Relaxed surfaces of TaAlO4 (I41md)

Miller indices refer to the conventional cell with roughly a = 6.5 Å, c = 5.9 Å. A slab's termination, or an adsorbate's site, needn't be the most stable one. Unless it was free, the lattice is the bulk crystal's, which may come from another functional.

A (100) slab (8 Al, 32 O and 8 Ta atoms), relaxed in r2SCAN:
48
Lattice="5.9141 0 0 0 6.4677 0 0 0 27.1847" pbc="T T F"
O 3.068 3.234 7.421
O 5.905 3.234 7.356
Ta 1.503 3.234 8.373
O 1.584 1.188 8.583
O 4.456 1.23 8.637
Al 4.504 3.234 8.572
O 4.456 5.237 8.637
O 1.584 5.279 8.583
Ta 0.003 0 8.938
Al 3.018 0 8.957
O 0.042 3.234 9.916
O 3.078 3.234 9.925
O 0.097 0 10.767
O 2.981 0 10.771
Al 0.023 3.234 11.756
Ta 2.921 3.234 11.789
O 4.522 1.963 11.943
O 4.522 4.505 11.943
Al 1.52 0 12.049
O 1.494 1.942 11.955
O 1.494 4.526 11.955
Ta 4.392 0 12.206
O 0.1 0 13.265
O 2.922 0 13.349
O 5.879 3.234 13.835
O 3.057 3.234 13.92
Ta 1.435 3.234 14.979
Al 4.477 3.234 15.136
O 1.565 1.271 15.242
O 4.451 1.292 15.23
O 1.565 5.197 15.242
O 4.451 5.175 15.23
Al 2.98 0 15.429
Ta 5.878 0 15.396
O 0.024 3.234 16.414
O 3.054 3.234 16.418
O 0.121 0 17.26
O 2.999 0 17.269
Al 0.061 3.234 18.228
Ta 2.961 3.234 18.247
O 1.499 2.003 18.547
O 1.499 4.464 18.547
Al 1.546 0 18.612
O 4.541 2.046 18.602
O 4.541 4.422 18.602
Ta 4.46 0 18.812
O 0.111 0 19.764
O 2.948 0 19.828

A (110) slab (6 Al, 24 O and 6 Ta atoms), relaxed in r2SCAN:
36
Lattice="5.4461 0 0 -2.2349 4.9664 0 0 0 28.16" pbc="T T F"
O 1.218 0.85 7.403
O 3.028 3.35 7.429
Ta 1.751 2.372 8.321
Al 3.249 4.868 8.468
O -0.11 1.669 9.204
O 1.546 4.235 9.187
O 2.716 1.645 9.757
O -1.1 4.208 9.791
Al 0.521 4.905 10.592
Ta -1.019 2.48 10.682
O 4.241 0.654 11.512
O 0.492 3.2 11.564
O 1.595 0.715 12.018
O 3.12 3.131 12.065
Ta -2.162 4.956 12.919
Al 1.629 2.431 12.959
O 0.041 1.697 13.829
O 1.634 4.11 13.828
O 2.764 1.697 14.331
O -1.089 4.11 14.332
Al -1.094 2.431 15.201
Ta 0.561 4.956 15.241
O 4.318 0.715 16.142
O 0.397 3.131 16.095
O 1.518 0.654 16.648
O 3.215 3.2 16.596
Ta 1.704 2.48 17.478
Al -2.202 4.905 17.568
O -0.007 1.645 18.403
O 1.623 4.208 18.369
O 2.613 1.669 18.956
O -1.177 4.235 18.973
Al 0.526 4.868 19.692
Ta -0.972 2.372 19.839
O 0.305 3.35 20.731
O 3.941 0.85 20.757
